Relaxed crystal structures

PdAl3 (Pnma), relaxed in r2SCAN:
{"group": "Pnma", "cell": {"a": 6.644, "b": 7.793, "c": 5.011}, "sites": [["Pd", "4c", 0.8681, 0.25, 0.9488], ["Al", "4c", -0.0192, 0.25, 0.4352], ["Al", "8d", 0.1683, 0.0436, 0.8399]]}

RhAl3 (P63/mmc), relaxed in r2SCAN:
{"group": "P6_3/mmc", "cell": {"a": 4.255, "c": 7.744}, "sites": [["Rh", "2c", "1/3", "2/3", 0.25], ["Al", "2b", 0, 0, 0.25], ["Al", "4f", "1/3", "2/3", 0.5789]]}

PdAl3 (Cmcm), relaxed in r2SCAN:
{"group": "Cmcm", "cell": {"a": 4.273, "b": 15.121, "c": 4.159}, "sites": [["Pd", "4c", 0, 0.8497, 0.25], ["Al", "4c", 0, 0.2528, 0.25], ["Al", "4c", 0, 0.4386, 0.25], ["Al", "4c", 0, 0.0598, 0.25]]}
